Relaxed crystal structures

Ga2Te3 (Cc), relaxed in HSEsol:
{"group": "Cc", "cell": {"a": 7.182, "b": 12.581, "c": 7.164, "beta": 108.69}, "sites": [["Ga", "4a", 0, 0.0862, 0], ["Ga", "4a", 0.0286, 0.2496, 0.5037], ["Te", "4a", 0.1275, 0.4171, 0.3575], ["Te", "4a", 0.1386, 0.263, 0.8916], ["Te", "4a", 0.1693, 0.0773, 0.3868]]}

Y4Te7 (P-42m), relaxed in r2SCAN:
{"group": "P-42m", "cell": {"a": 6.133, "c": 8.898}, "sites": [["Y", "4n", 0.245, 0.245, 0.2702], ["Te", "1a", 0, 0, 0], ["Te", "2e", 0.5, 0, 0], ["Te", "4n", 0.2535, 0.2535, 0.6308]]}
